Relaxed crystal structures

TmTe5 (Cmcm), relaxed in rev-vdW-DF2:
{"group": "Cmcm", "cell": {"a": 3.921, "b": 15.454, "c": 13.76}, "sites": [["Tm", "4c", 0, 0.1834, 0.25], ["Te", "4c", 0, 0.8363, 0.25], ["Te", "8f", 0, 0.2932, 0.0641], ["Te", "8f", 0, 0.4427, 0.6492]]}

ScTe5 (Cmcm), relaxed in rev-vdW-DF2:
{"group": "Cmcm", "cell": {"a": 3.846, "b": 15.074, "c": 13.687}, "sites": [["Sc", "4c", 0, 0.187, 0.25], ["Te", "4c", 0, 0.8379, 0.25], ["Te", "8f", 0, 0.2938, 0.0667], ["Te", "8f", 0, 0.4349, 0.6493]]}

ThTe5 (Cmcm), relaxed in rev-vdW-DF2:
{"group": "Cmcm", "cell": {"a": 4.295, "b": 15.382, "c": 13.763}, "sites": [["Th", "4c", 0, 0.1702, 0.25], ["Te", "4c", 0, 0.8242, 0.25], ["Te", "8f", 0, 0.2898, 0.0606], ["Te", "8f", 0, 0.4507, 0.647]]}

TmTe5 (Cmcm), relaxed in r2SCAN+rVV10:
{"group": "Cmcm", "cell": {"a": 3.933, "b": 15.662, "c": 13.77}, "sites": [["Tm", "4c", 0, 0.1799, 0.25], ["Te", "4c", 0, 0.8301, 0.25], ["Te", "8f", 0, 0.2893, 0.065], ["Te", "8f", 0, 0.4452, 0.6506]]}
